Relaxed structures from a DFT study of the etch step HBr(g) → Br (on 3 W) + H (on 3 W) (HBr breaking its H-Br bond) on bare WC(0001), ending in W

They can include metastable forms and reference structures, such as a clean host or a free molecule. Learned potentials proposed many of the starting structures, and made any amorphous part.

A slab (BrC36HW48), relaxed in r2SCAN+rVV10 with the first 36 atoms held:
86
Lattice="10.0706 0 0 -5.0353 8.7213 0 0 0 27.5" pbc="T T F"
W 0 0 6
W 5.035 0 6
W 2.518 1.454 6
W 7.553 1.454 6
W 0 2.907 6
W 5.035 2.907 6
W -2.518 4.361 6
W 2.518 4.361 6
W 0 5.814 6
W 5.035 5.814 6
W -2.518 7.268 6
W 2.518 7.268 6
C 1.679 0 7.416
C 6.714 0 7.416
C -0.839 1.454 7.416
C 4.196 1.454 7.416
C 1.679 2.907 7.416
C 6.714 2.907 7.416
C -0.839 4.361 7.416
C 4.196 4.361 7.416
C -3.357 5.814 7.416
C 1.679 5.814 7.416
C -0.839 7.268 7.416
C 4.196 7.268 7.416
W 0 0 8.833
W 5.035 0 8.833
W 2.518 1.454 8.833
W 7.553 1.454 8.833
W 0 2.907 8.833
W 5.035 2.907 8.833
W -2.518 4.361 8.833
W 2.518 4.361 8.833
W 0 5.814 8.833
W 5.035 5.814 8.833
W -2.518 7.268 8.833
W 2.518 7.268 8.833
C 6.716 0.003 10.254
C -0.838 1.452 10.261
C 4.196 1.456 10.253
C 1.675 2.907 10.254
C 6.714 2.907 10.261
C -0.84 4.36 10.261
C 4.196 4.361 10.254
C -3.355 5.811 10.26
C 1.676 5.815 10.253
C -0.84 7.268 10.254
C 4.197 7.267 10.254
C -3.357 8.72 10.254
W 5.035 0.004 11.662
W 2.517 1.453 11.662
W 7.554 1.453 11.675
W 0 2.905 11.675
W 5.036 2.91 11.669
W -2.517 4.359 11.679
W 2.515 4.363 11.662
W -0.003 5.815 11.669
W 5.033 5.812 11.669
W -2.515 7.269 11.669
W 2.518 7.268 11.662
W -5.034 8.719 11.67
C 1.681 0 13.099
C 6.714 0.001 13.093
C -0.835 1.446 13.131
C 4.191 1.459 13.098
C 1.677 2.907 13.092
C 6.709 2.9 13.127
C -0.83 4.361 13.127
C 4.185 4.357 13.099
C -3.353 5.808 13.105
C 1.676 5.821 13.098
C -0.83 7.276 13.099
C 4.195 7.265 13.099
W 5.039 0.011 14.445
W 2.504 1.452 14.446
W 2.506 4.363 14.445
W 2.526 7.278 14.446
W 7.537 1.433 14.481
W 0.026 2.911 14.481
W 4.991 2.902 14.46
W -2.517 4.359 14.485
W 5.015 5.805 14.46
W 0.027 5.85 14.46
W -2.499 7.28 14.46
W -5.014 8.684 14.462
H -3.361 5.823 15.547
Br -1.66 2.876 16.55
